Relaxed structures from a DFT study of these cases:
- tricarbonyl(2,3-dimethylbutadiene)ruthenium adsorbed on a full inhibitor layer of aniline (bound by aniline → C6H6N* + ½ H2; 1.9 per nm²) on bare Ru(0001)
- the reaction Ru(dmbd)(CO)3 → C9H9O3Ru* + H* (by C-H scission; Ru(dmbd)(CO)3 = tricarbonyl(2,3-dimethylbutadiene)ruthenium) at a full inhibitor layer of aniline (bound by aniline → C6H6N* + ½ H2; 1.9 per nm²) on bare Ru(0001)
- the reaction Ru(dmbd)(CO)3 → Ru(dmbd)(CO)2* + CO* (Ru(dmbd)(CO)3 = tricarbonyl(2,3-dimethylbutadiene)ruthenium) at a full inhibitor layer of aniline (bound by aniline → C6H6N* + ½ H2; 1.9 per nm²) on bare Ru(0001)
- the reaction Ru(dmbd)(CO)3 → Ru(dmbd)(CO)3* (between the inhibitors; Ru(dmbd)(CO)3 = tricarbonyl(2,3-dimethylbutadiene)ruthenium) at a full inhibitor layer of aniline (bound by aniline → C6H6N* + ½ H2; 1.9 per nm²) on bare Ru(0001)
- the reaction [C6H6N]* + Ru(dmbd)(CO)3 → [C6H6N]Ru(dmbd)(CO)2* + CO (Ru(dmbd)(CO)3 = tricarbonyl(2,3-dimethylbutadiene)ruthenium) at a full inhibitor layer of aniline (bound by aniline → C6H6N* + ½ H2; 1.9 per nm²) on bare Ru(0001)
- tricarbonyl(2,3-dimethylbutadiene)ruthenium adsorbed on a full inhibitor layer of aniline (bound by aniline → C6H6N* + ½ H2; 1.9 per nm²), less one molecule per cell, on bare Ru(0001)
- the reaction Ru(dmbd)(CO)3 → Ru(dmbd)(CO)2* + CO* (Ru(dmbd)(CO)3 = tricarbonyl(2,3-dimethylbutadiene)ruthenium) at a full inhibitor layer of aniline (bound by aniline → C6H6N* + ½ H2; 1.9 per nm²), less one molecule per cell, on bare Ru(0001)

They can include metastable forms and reference structures, such as a clean host or a free molecule. Learned potentials proposed many of the starting structures, and made any amorphous part.

A slab (C27H28N3O3Ru101), relaxed in r2SCAN+rVV10 with the first 50 atoms held:
162
Lattice="13.485 0 0 -6.7425 11.6784 0 0 0 27.5" pbc="T T F"
Ru 0 1.557 6
Ru 2.697 1.557 6
Ru 5.394 1.557 6
Ru 8.091 1.557 6
Ru 10.788 1.557 6
Ru -1.349 3.893 6
Ru 1.348 3.893 6
Ru 4.045 3.893 6
Ru 6.742 3.893 6
Ru 9.439 3.893 6
Ru -2.697 6.229 6
Ru 0 6.229 6
Ru 2.697 6.229 6
Ru 5.394 6.229 6
Ru 8.091 6.229 6
Ru -4.046 8.564 6
Ru -1.349 8.564 6
Ru 1.348 8.564 6
Ru 4.045 8.564 6
Ru 6.742 8.564 6
Ru -5.394 10.9 6
Ru -2.697 10.9 6
Ru 0 10.9 6
Ru 2.697 10.9 6
Ru 5.394 10.9 6
Ru 1.348 0.779 8.126
Ru 4.045 0.779 8.126
Ru 6.742 0.779 8.126
Ru 9.439 0.779 8.126
Ru 12.136 0.779 8.126
Ru 0 3.114 8.126
Ru 2.697 3.114 8.126
Ru 5.394 3.114 8.126
Ru 8.091 3.114 8.126
Ru 10.788 3.114 8.126
Ru -1.349 5.45 8.126
Ru 1.348 5.45 8.126
Ru 4.045 5.45 8.126
Ru 6.742 5.45 8.126
Ru 9.439 5.45 8.126
Ru -2.697 7.786 8.126
Ru 0 7.786 8.126
Ru 2.697 7.786 8.126
Ru 5.394 7.786 8.126
Ru 8.091 7.786 8.126
Ru -4.046 10.121 8.126
Ru -1.349 10.121 8.126
Ru 1.348 10.121 8.126
Ru 4.045 10.121 8.126
Ru 6.742 10.121 8.126
Ru 2.689 1.562 10.238
Ru 8.097 1.552 10.249
Ru -1.35 3.892 10.227
Ru 4.054 3.894 10.25
Ru 6.745 3.882 10.247
Ru 5.397 6.227 10.224
Ru -1.345 8.557 10.242
Ru 4.04 8.565 10.244
Ru 6.747 8.563 10.248
Ru -2.693 10.9 10.226
Ru 5.4 1.548 10.26
Ru -0.006 1.554 10.255
Ru 10.798 1.556 10.256
Ru 1.346 3.902 10.251
Ru 9.441 3.899 10.252
Ru -2.706 6.232 10.262
Ru 0.004 6.218 10.268
Ru 2.697 6.232 10.262
Ru 8.084 6.233 10.276
Ru -4.043 8.565 10.265
Ru 1.349 8.565 10.259
Ru -5.389 10.903 10.256
Ru -0.001 10.907 10.266
Ru 2.7 10.909 10.256
Ru 5.398 10.9 10.26
Ru 12.148 0.72 12.312
Ru 1.342 0.777 12.296
Ru 4.027 0.831 12.312
Ru 9.45 0.757 12.289
Ru 0.034 3.086 12.317
Ru 2.702 3.119 12.268
Ru 5.41 3.113 12.292
Ru 8.114 3.088 12.272
Ru 10.773 3.102 12.342
Ru 4.05 5.438 12.32
Ru 6.779 5.396 12.344
Ru -1.362 5.494 12.337
Ru 9.448 5.457 12.298
Ru -2.678 7.787 12.291
Ru 0.036 7.805 12.283
Ru 2.663 7.834 12.302
Ru 5.392 7.817 12.303
Ru -4.048 10.131 12.32
Ru -1.314 10.087 12.347
Ru 1.396 10.101 12.292
Ru 4.044 10.154 12.296
Ru 6.719 10.156 12.287
Ru 6.776 0.801 12.364
Ru 1.365 5.466 12.362
Ru 8.105 7.792 12.355
C 2.92 0.034 14.403
C 5.415 0.085 14.437
C 4.145 0.785 14.443
C -1.208 2.547 14.426
C 0.015 4.719 14.448
C 5.585 4.762 14.429
C 4.291 6.851 14.407
C 6.784 6.948 14.442
C 5.503 7.63 14.427
N 6.558 0.829 14.486
C 11.012 3.217 14.494
C 0.033 3.267 14.451
C -2.478 4.649 14.451
C -1.26 5.408 14.49
N 1.205 5.379 14.5
C 4.311 5.424 14.473
C 6.812 5.5 14.495
N 7.919 7.703 14.493
C -2.574 9.602 14.455
C -3.834 10.283 14.475
C -1.326 10.309 14.489
H 1.998 0.554 14.676
H 12.302 1.489 14.69
H 5.63 3.704 14.701
H 10.087 5.158 14.739
H 3.367 7.357 14.691
H -2.57 8.549 14.742
H 7.334 0.266 14.829
H 3.433 4.911 14.846
H 1.048 6.353 14.762
H 8.704 7.118 14.78
H -4.706 9.758 14.849
H 4.143 1.784 14.868
H 10.158 2.698 14.916
H 0.917 2.8 14.873
H 7.697 5.018 14.9
H -1.273 6.413 14.902
H 5.483 8.626 14.853
H -0.451 9.824 14.91
H 2.091 10.405 14.956
H 9.662 0.293 15.348
H 5.672 10.724 15.586
C 2.694 10.958 15.676
H 1.574 8.694 15.752
C 3.748 10.266 16.375
C 5.104 10.888 16.513
H 11.758 0.291 16.638
C 2.025 8.589 16.736
C 3.387 9.008 16.943
H 4.881 7.497 17.119
H 1.708 7.704 17.278
H 5.682 10.491 17.345
O -0.987 11.155 17.536
C 0.137 10.944 17.589
Ru 2.009 10.562 17.727
C 4.322 8.177 17.77
C 9.307 0.614 18.306
H 5.041 8.773 18.329
H 3.761 7.564 18.475
O 9.672 1.665 18.583
C 1.965 9.845 19.502
O 1.96 9.395 20.555

A slab (C27H28N3O3Ru101), relaxed in r2SCAN+rVV10 with the first 50 atoms held:
162
Lattice="13.485 0 0 -6.7425 11.6784 0 0 0 27.5" pbc="T T F"
Ru 0 1.557 6
Ru 2.697 1.557 6
Ru 5.394 1.557 6
Ru 8.091 1.557 6
Ru 10.788 1.557 6
Ru -1.349 3.893 6
Ru 1.348 3.893 6
Ru 4.045 3.893 6
Ru 6.742 3.893 6
Ru 9.439 3.893 6
Ru -2.697 6.229 6
Ru 0 6.229 6
Ru 2.697 6.229 6
Ru 5.394 6.229 6
Ru 8.091 6.229 6
Ru -4.046 8.564 6
Ru -1.349 8.564 6
Ru 1.348 8.564 6
Ru 4.045 8.564 6
Ru 6.742 8.564 6
Ru -5.394 10.9 6
Ru -2.697 10.9 6
Ru 0 10.9 6
Ru 2.697 10.9 6
Ru 5.394 10.9 6
Ru 1.348 0.779 8.126
Ru 4.045 0.779 8.126
Ru 6.742 0.779 8.126
Ru 9.439 0.779 8.126
Ru 12.136 0.779 8.126
Ru 0 3.114 8.126
Ru 2.697 3.114 8.126
Ru 5.394 3.114 8.126
Ru 8.091 3.114 8.126
Ru 10.788 3.114 8.126
Ru -1.349 5.45 8.126
Ru 1.348 5.45 8.126
Ru 4.045 5.45 8.126
Ru 6.742 5.45 8.126
Ru 9.439 5.45 8.126
Ru -2.697 7.786 8.126
Ru 0 7.786 8.126
Ru 2.697 7.786 8.126
Ru 5.394 7.786 8.126
Ru 8.091 7.786 8.126
Ru -4.046 10.121 8.126
Ru -1.349 10.121 8.126
Ru 1.348 10.121 8.126
Ru 4.045 10.121 8.126
Ru 6.742 10.121 8.126
Ru 2.69 1.562 10.24
Ru -1.349 3.894 10.225
Ru 4.054 3.893 10.248
Ru 6.746 3.881 10.247
Ru 9.441 3.899 10.25
Ru 5.398 6.227 10.223
Ru -1.345 8.556 10.242
Ru 4.041 8.565 10.245
Ru 6.747 8.562 10.249
Ru -2.694 10.903 10.226
Ru 5.4 1.548 10.263
Ru -0.005 1.554 10.255
Ru 8.098 1.551 10.25
Ru 10.798 1.552 10.252
Ru 1.346 3.903 10.25
Ru -2.706 6.232 10.262
Ru 0.005 6.218 10.268
Ru 2.697 6.232 10.26
Ru 8.084 6.233 10.275
Ru -4.044 8.565 10.264
Ru 1.349 8.566 10.258
Ru -5.388 10.904 10.257
Ru -0.001 10.908 10.264
Ru 2.701 10.908 10.259
Ru 5.399 10.9 10.259
Ru 12.149 0.722 12.31
Ru 1.341 0.779 12.298
Ru 4.029 0.831 12.323
Ru 9.45 0.753 12.297
Ru 0.034 3.091 12.316
Ru 2.704 3.12 12.268
Ru 5.413 3.115 12.294
Ru 8.116 3.087 12.271
Ru 10.778 3.103 12.328
Ru 4.051 5.439 12.319
Ru 6.782 5.393 12.346
Ru -1.366 5.502 12.349
Ru 9.451 5.457 12.297
Ru -2.683 7.79 12.291
Ru 0.036 7.805 12.281
Ru 2.666 7.834 12.3
Ru 5.391 7.814 12.303
Ru -4.048 10.13 12.321
Ru -1.315 10.088 12.335
Ru 1.4 10.105 12.292
Ru 4.038 10.151 12.297
Ru 6.721 10.156 12.287
Ru 6.779 0.796 12.368
Ru 1.369 5.466 12.36
Ru 8.101 7.793 12.356
C 5.424 0.027 14.447
C 2.929 0.057 14.413
C -1.244 2.607 14.419
C 0.015 3.298 14.448
C -2.459 4.747 14.436
C 5.611 4.742 14.421
C 0.031 4.751 14.449
C 4.289 6.815 14.416
C 6.78 6.944 14.442
C 5.491 7.609 14.43
C -2.634 9.585 14.442
N 6.591 0.729 14.503
C 4.176 0.769 14.455
C 10.994 3.31 14.469
N 1.234 5.385 14.496
C 4.328 5.389 14.47
C -1.225 5.472 14.501
C 6.828 5.497 14.495
N 7.906 7.713 14.493
C -3.87 10.305 14.476
C -1.361 10.253 14.484
H 2.023 0.603 14.687
H 12.237 1.553 14.694
H 5.669 3.684 14.692
H 10.114 5.275 14.72
H 3.361 7.307 14.701
H -2.661 8.529 14.72
H 7.355 0.105 14.765
H 3.458 4.863 14.847
H 1.103 6.358 14.774
H 8.696 7.136 14.784
H -4.758 9.804 14.845
H 4.207 1.768 14.878
H 0.885 2.81 14.878
H 10.126 2.813 14.886
H 7.72 5.026 14.897
H -1.208 6.481 14.902
H 5.451 8.601 14.861
H -0.503 9.734 14.899
H 9.779 0.337 15.096
H 4.677 10.915 15.081
O 1.603 8.538 16.044
C 9.556 0.658 16.114
C 5.05 10.822 16.1
H 8.611 1.183 16.216
H 5.894 10.147 16.201
C 2.272 9.324 16.551
C 11.793 0.275 16.986
C 10.612 1.072 16.995
H 0.124 1.313 17.367
H 10.918 3.134 17.416
Ru 3.306 10.65 17.453
C 12.974 0.569 17.861
C 10.452 2.263 17.89
H 9.396 2.494 18.035
H 6.832 11.35 18.008
C 4.252 9.5 18.65
H 12.697 0.967 18.836
C 1.992 11.13 18.753
H 10.914 2.129 18.867
O 4.857 8.82 19.346
O 1.209 11.454 19.524

A slab (C27H28N3O3Ru101), relaxed in r2SCAN+rVV10 with the first 50 atoms held:
162
Lattice="13.485 0 0 -6.7425 11.6784 0 0 0 27.5" pbc="T T F"
Ru 0 1.557 6
Ru 2.697 1.557 6
Ru 5.394 1.557 6
Ru 8.091 1.557 6
Ru 10.788 1.557 6
Ru -1.349 3.893 6
Ru 1.348 3.893 6
Ru 4.045 3.893 6
Ru 6.742 3.893 6
Ru 9.439 3.893 6
Ru -2.697 6.229 6
Ru 0 6.229 6
Ru 2.697 6.229 6
Ru 5.394 6.229 6
Ru 8.091 6.229 6
Ru -4.046 8.564 6
Ru -1.349 8.564 6
Ru 1.348 8.564 6
Ru 4.045 8.564 6
Ru 6.742 8.564 6
Ru -5.394 10.9 6
Ru -2.697 10.9 6
Ru 0 10.9 6
Ru 2.697 10.9 6
Ru 5.394 10.9 6
Ru 1.348 0.779 8.126
Ru 4.045 0.779 8.126
Ru 6.742 0.779 8.126
Ru 9.439 0.779 8.126
Ru 12.136 0.779 8.126
Ru 0 3.114 8.126
Ru 2.697 3.114 8.126
Ru 5.394 3.114 8.126
Ru 8.091 3.114 8.126
Ru 10.788 3.114 8.126
Ru -1.349 5.45 8.126
Ru 1.348 5.45 8.126
Ru 4.045 5.45 8.126
Ru 6.742 5.45 8.126
Ru 9.439 5.45 8.126
Ru -2.697 7.786 8.126
Ru 0 7.786 8.126
Ru 2.697 7.786 8.126
Ru 5.394 7.786 8.126
Ru 8.091 7.786 8.126
Ru -4.046 10.121 8.126
Ru -1.349 10.121 8.126
Ru 1.348 10.121 8.126
Ru 4.045 10.121 8.126
Ru 6.742 10.121 8.126
Ru -0.008 1.556 10.246
Ru 2.681 1.566 10.239
Ru -1.349 3.904 10.232
Ru 1.343 3.904 10.245
Ru 4.06 3.897 10.244
Ru 9.45 3.894 10.248
Ru 5.405 6.221 10.223
Ru -1.344 8.557 10.248
Ru 4.051 8.553 10.232
Ru -2.705 10.901 10.208
Ru 2.693 10.899 10.201
Ru 5.404 10.907 10.241
Ru 8.114 1.538 10.272
Ru 10.792 1.546 10.264
Ru 5.403 1.553 10.251
Ru 6.749 3.876 10.252
Ru -2.7 6.237 10.258
Ru 0.005 6.229 10.278
Ru 2.698 6.239 10.264
Ru 8.09 6.231 10.268
Ru -4.043 8.56 10.264
Ru 1.363 8.573 10.261
Ru 6.757 8.563 10.254
Ru -5.385 10.904 10.252
Ru 0.003 10.913 10.255
Ru 1.353 0.789 12.289
Ru 4.014 0.829 12.276
Ru 12.159 0.776 12.285
Ru 0.038 3.094 12.304
Ru 2.706 3.129 12.256
Ru 5.402 3.123 12.293
Ru 8.13 3.097 12.273
Ru 10.804 3.131 12.335
Ru 1.382 5.445 12.337
Ru 6.795 5.368 12.34
Ru 4.062 5.453 12.334
Ru 9.464 5.455 12.283
Ru -2.69 7.797 12.288
Ru 0.011 7.816 12.324
Ru 5.419 7.76 12.286
Ru -4.064 10.109 12.335
Ru -1.364 10.13 12.279
Ru 4.081 10.106 12.313
Ru 1.374 10.185 12.35
Ru 6.744 10.153 12.295
Ru 6.712 0.799 12.359
Ru -1.368 5.513 12.367
Ru 2.732 7.812 12.366
Ru 8.108 7.765 12.353
Ru 9.439 0.765 12.476
C 1.603 8.807 13.801
C 4.852 10.468 14.062
C 2.643 0.035 14.361
C 5.134 0.071 14.392
C 3.877 0.78 14.405
N 6.282 0.806 14.442
C 9.136 0.939 14.381
C -1.244 2.683 14.434
C 0.047 3.308 14.439
C 5.752 4.521 14.402
C 0.129 4.758 14.437
C 6.846 6.761 14.43
C 5.536 7.385 14.397
O 0.673 8.207 14.428
C -2.871 9.596 14.427
C -1.608 10.294 14.408
C 11.037 3.452 14.479
C -2.346 4.885 14.457
C 4.447 5.133 14.483
N 1.355 5.338 14.464
C 6.941 5.322 14.491
C -1.088 5.546 14.508
C 4.358 6.548 14.457
N 7.942 7.576 14.478
C -4.114 10.288 14.492
O 6.003 10.561 14.485
H 1.717 0.56 14.627
H 12.178 1.636 14.727
H 5.852 3.462 14.666
H 1.249 6.32 14.727
H -2.862 8.543 14.716
Ru 2.934 10.497 14.704
H 7.033 0.227 14.812
H 3.881 1.782 14.824
H 3.6 4.565 14.849
H 10.254 5.448 14.754
H 3.434 7.009 14.787
H 8.754 7.026 14.759
H -5.002 9.769 14.83
H -0.74 9.779 14.798
H 0.894 2.786 14.872
H 10.157 3.024 14.929
H 7.857 4.868 14.859
H -1.008 6.563 14.876
H 5.49 8.356 14.864
O 8.78 1.679 15.238
H 0.418 10.181 16.198
H 11.707 0.085 16.304
C 1.419 10.572 16.34
C 3.936 11.438 16.411
H 2.719 7.453 16.694
H 1.026 7.962 16.749
H 5.821 9.516 16.739
C 2.399 9.607 16.702
C 3.746 10.064 16.743
H 1.455 11.58 16.737
H 10.006 0.515 16.797
H 4.728 8.139 16.98
C 2.032 8.205 17.08
C 4.881 9.197 17.188
H 2.058 8.132 18.173
H 4.984 9.308 18.273

A slab (C27H28N3O3Ru101), relaxed in r2SCAN+rVV10 with the first 50 atoms held:
162
Lattice="13.485 0 0 -6.7425 11.6784 0 0 0 27.5" pbc="T T F"
Ru 0 1.557 6
Ru 2.697 1.557 6
Ru 5.394 1.557 6
Ru 8.091 1.557 6
Ru 10.788 1.557 6
Ru -1.349 3.893 6
Ru 1.348 3.893 6
Ru 4.045 3.893 6
Ru 6.742 3.893 6
Ru 9.439 3.893 6
Ru -2.697 6.229 6
Ru 0 6.229 6
Ru 2.697 6.229 6
Ru 5.394 6.229 6
Ru 8.091 6.229 6
Ru -4.046 8.564 6
Ru -1.349 8.564 6
Ru 1.348 8.564 6
Ru 4.045 8.564 6
Ru 6.742 8.564 6
Ru -5.394 10.9 6
Ru -2.697 10.9 6
Ru 0 10.9 6
Ru 2.697 10.9 6
Ru 5.394 10.9 6
Ru 1.348 0.779 8.126
Ru 4.045 0.779 8.126
Ru 6.742 0.779 8.126
Ru 9.439 0.779 8.126
Ru 12.136 0.779 8.126
Ru 0 3.114 8.126
Ru 2.697 3.114 8.126
Ru 5.394 3.114 8.126
Ru 8.091 3.114 8.126
Ru 10.788 3.114 8.126
Ru -1.349 5.45 8.126
Ru 1.348 5.45 8.126
Ru 4.045 5.45 8.126
Ru 6.742 5.45 8.126
Ru 9.439 5.45 8.126
Ru -2.697 7.786 8.126
Ru 0 7.786 8.126
Ru 2.697 7.786 8.126
Ru 5.394 7.786 8.126
Ru 8.091 7.786 8.126
Ru -4.046 10.121 8.126
Ru -1.349 10.121 8.126
Ru 1.348 10.121 8.126
Ru 4.045 10.121 8.126
Ru 6.742 10.121 8.126
Ru -0.002 1.549 10.233
Ru 2.669 1.584 10.193
Ru 5.43 1.56 10.221
Ru 10.795 1.553 10.241
Ru -1.341 3.896 10.223
Ru 9.446 3.902 10.247
Ru 5.399 6.221 10.229
Ru -1.346 8.564 10.229
Ru 1.354 8.555 10.248
Ru -5.401 10.9 10.227
Ru -2.678 10.863 10.211
Ru 2.722 10.908 10.209
Ru 8.088 1.537 10.256
Ru 1.343 3.909 10.258
Ru 4.064 3.895 10.267
Ru 6.73 3.878 10.279
Ru -2.7 6.226 10.258
Ru 0.001 6.22 10.281
Ru 2.701 6.226 10.27
Ru 8.084 6.223 10.272
Ru -4.051 8.552 10.252
Ru 4.04 8.585 10.265
Ru 6.74 8.557 10.253
Ru 0 10.905 10.266
Ru 5.391 10.896 10.273
Ru 4.019 0.78 12.17
Ru 1.391 0.77 12.297
Ru 12.156 0.788 12.348
Ru 0.026 3.082 12.335
Ru 2.691 3.108 12.276
Ru 8.125 3.127 12.313
Ru 10.808 3.112 12.308
Ru 4.062 5.427 12.327
Ru 6.772 5.411 12.334
Ru -1.364 5.488 12.336
Ru 9.458 5.461 12.286
Ru -2.703 7.789 12.27
Ru -0.01 7.82 12.306
Ru 2.713 7.808 12.29
Ru 5.386 7.788 12.318
Ru 8.112 7.774 12.348
Ru -4.046 10.089 12.321
Ru 1.363 10.094 12.338
Ru 6.783 10.111 12.324
Ru -1.395 10.178 12.345
Ru 9.465 0.766 12.35
Ru 5.389 3.02 12.365
Ru 1.367 5.475 12.352
Ru 4.012 10.148 12.418
Ru 6.772 0.774 12.526
C 5.43 10.918 13.689
C 8.248 1.462 13.878
N 5.567 1.626 14.031
C 4.464 0.738 14.242
C 0.892 9.481 14.157
C 3.143 1.284 14.283
C -2.06 10.957 14.35
C 1.957 0.457 14.399
O 8.141 2.593 14.443
C -2.44 4.671 14.434
C 0.037 4.826 14.445
C 4.335 6.985 14.41
C 6.826 6.957 14.446
C -4.567 10.694 14.448
H 3.07 2.36 14.496
C -1.101 2.609 14.453
C 11.095 3.242 14.463
C 0.103 3.375 14.462
C 5.524 4.847 14.518
C -1.257 5.477 14.489
N 1.211 5.506 14.487
C 6.786 5.514 14.504
C 4.286 5.555 14.493
C 5.579 7.694 14.452
N 7.991 7.664 14.48
C -3.26 10.14 14.46
O 0.355 8.463 14.579
Ru 1.774 11.243 14.649
H 10.093 5.138 14.698
H 1.03 6.482 14.721
H 8.755 7.043 14.747
H 3.431 7.541 14.671
H 12.441 1.573 14.771
H 5.509 3.814 14.833
H 5.614 8.701 14.845
H -3.149 9.132 14.849
H -5.371 10.066 14.812
H 6.126 1.855 14.852
H 10.248 2.707 14.867
H 1.003 2.957 14.896
H 7.653 4.983 14.884
H 3.379 5.094 14.867
H -1.306 6.493 14.869
H -1.193 10.631 14.916
O 5.753 10.842 14.86
H 1.12 0.832 14.982
H 11.002 0.336 15.816
C 9.955 0.347 16.082
H 6.229 0.188 16.314
C 7.312 0.262 16.335
H 9.575 1.301 16.432
H 4.516 9.731 16.463
H 7.679 1.254 16.575
C 2.683 10.812 16.608
H 3.094 8.685 16.665
C 1.266 10.779 16.767
C 3.546 9.637 16.946
H -0.495 9.572 16.972
H 1.003 8.645 17.069
C 0.538 9.595 17.321
H 3.71 9.61 18.029
H 0.516 9.682 18.413

A slab (C27H28N3O3Ru101), relaxed in r2SCAN+rVV10 with the first 50 atoms held:
162
Lattice="13.485 0 0 -6.7425 11.6784 0 0 0 27.5" pbc="T T F"
Ru 0 1.557 6
Ru 2.697 1.557 6
Ru 5.394 1.557 6
Ru 8.091 1.557 6
Ru 10.788 1.557 6
Ru -1.349 3.893 6
Ru 1.348 3.893 6
Ru 4.045 3.893 6
Ru 6.742 3.893 6
Ru 9.439 3.893 6
Ru -2.697 6.229 6
Ru 0 6.229 6
Ru 2.697 6.229 6
Ru 5.394 6.229 6
Ru 8.091 6.229 6
Ru -4.046 8.564 6
Ru -1.349 8.564 6
Ru 1.348 8.564 6
Ru 4.045 8.564 6
Ru 6.742 8.564 6
Ru -5.394 10.9 6
Ru -2.697 10.9 6
Ru 0 10.9 6
Ru 2.697 10.9 6
Ru 5.394 10.9 6
Ru 1.348 0.779 8.126
Ru 4.045 0.779 8.126
Ru 6.742 0.779 8.126
Ru 9.439 0.779 8.126
Ru 12.136 0.779 8.126
Ru 0 3.114 8.126
Ru 2.697 3.114 8.126
Ru 5.394 3.114 8.126
Ru 8.091 3.114 8.126
Ru 10.788 3.114 8.126
Ru -1.349 5.45 8.126
Ru 1.348 5.45 8.126
Ru 4.045 5.45 8.126
Ru 6.742 5.45 8.126
Ru 9.439 5.45 8.126
Ru -2.697 7.786 8.126
Ru 0 7.786 8.126
Ru 2.697 7.786 8.126
Ru 5.394 7.786 8.126
Ru 8.091 7.786 8.126
Ru -4.046 10.121 8.126
Ru -1.349 10.121 8.126
Ru 1.348 10.121 8.126
Ru 4.045 10.121 8.126
Ru 6.742 10.121 8.126
Ru 2.692 1.563 10.238
Ru -1.351 3.893 10.225
Ru 1.349 3.898 10.248
Ru 4.051 3.891 10.25
Ru 6.744 3.883 10.247
Ru 9.436 3.896 10.244
Ru 5.397 6.228 10.218
Ru -1.344 8.556 10.238
Ru 4.036 8.566 10.239
Ru 6.749 8.564 10.242
Ru -2.694 10.902 10.222
Ru 5.399 1.549 10.272
Ru 8.09 1.547 10.265
Ru 10.796 1.55 10.254
Ru -0.001 1.553 10.254
Ru -2.705 6.229 10.26
Ru 0.002 6.215 10.264
Ru 2.696 6.23 10.259
Ru 8.085 6.234 10.27
Ru -4.042 8.563 10.263
Ru 1.359 8.567 10.255
Ru -5.384 10.901 10.251
Ru 0.002 10.917 10.27
Ru 2.702 10.912 10.267
Ru 5.397 10.906 10.252
Ru 12.188 0.744 12.304
Ru 1.348 0.768 12.294
Ru 4.035 0.823 12.317
Ru 0.035 3.078 12.322
Ru 2.705 3.118 12.269
Ru 5.415 3.116 12.3
Ru 8.112 3.087 12.28
Ru 10.769 3.105 12.343
Ru 4.048 5.442 12.315
Ru 6.768 5.412 12.32
Ru 9.442 5.447 12.292
Ru -1.36 5.483 12.324
Ru -2.678 7.78 12.292
Ru 0.036 7.804 12.274
Ru 2.669 7.798 12.293
Ru 5.387 7.828 12.307
Ru -4.05 10.123 12.321
Ru -1.312 10.087 12.321
Ru 6.717 10.156 12.279
Ru 6.749 0.83 12.4
Ru 9.437 0.804 12.365
Ru 1.359 5.466 12.357
Ru 8.104 7.789 12.35
Ru 1.351 10.081 12.35
Ru 4.09 10.126 12.353
C 2.752 10.887 13.698
C 2.882 0.019 14.399
C 4.13 0.727 14.447
C -1.117 2.488 14.425
C 0.001 4.714 14.44
C 5.51 4.841 14.383
C 4.286 6.968 14.42
C 6.773 6.985 14.432
C 5.516 7.707 14.445
C -2.686 9.545 14.412
C 11.071 3.103 14.493
C 0.086 3.265 14.458
C -2.486 4.529 14.456
C -1.302 5.346 14.476
N 1.164 5.422 14.483
C 4.259 5.537 14.46
C 6.76 5.538 14.457
N 7.937 7.693 14.48
C -1.409 10.211 14.467
C -3.917 10.269 14.474
C -1.373 11.657 14.476
N 6.555 0.662 14.625
H 5.528 3.779 14.642
H 1.978 0.569 14.674
H 12.434 1.434 14.7
H 0.971 6.391 14.741
H 3.376 7.503 14.703
H -2.715 8.488 14.69
H 10.061 4.986 14.765
H 8.695 7.07 14.763
H -4.804 9.765 14.841
H 0.57 11.673 14.775
H 4.15 1.723 14.87
H 10.248 2.538 14.917
H 0.997 2.844 14.87
H 3.378 5.045 14.855
H 7.624 5.031 14.867
H -1.361 6.343 14.904
H 5.525 8.708 14.863
H -0.56 9.691 14.9
O 2.667 10.861 14.903
C 7.892 3.025 16.511
O 8.692 3.864 16.594
Ru 6.65 1.637 16.686
C 5.164 2.781 16.797
O 4.241 3.434 17.05
H 1.162 10.907 17.094
H 9.255 0.431 17.222
H -0.789 10.719 17.261
C 8.205 0.226 17.393
C -1.23 11.648 17.606
H -2.316 11.651 17.614
C 7.587 0.881 18.501
C 6.163 0.748 18.614
H 9.33 2.012 19.002
H 4.339 1.541 19.403
C 8.392 1.702 19.463
C 5.379 1.414 19.704
H 7.868 2.593 19.806
H 5.776 2.389 19.98
H 8.64 1.099 20.341
H 5.388 0.781 20.598
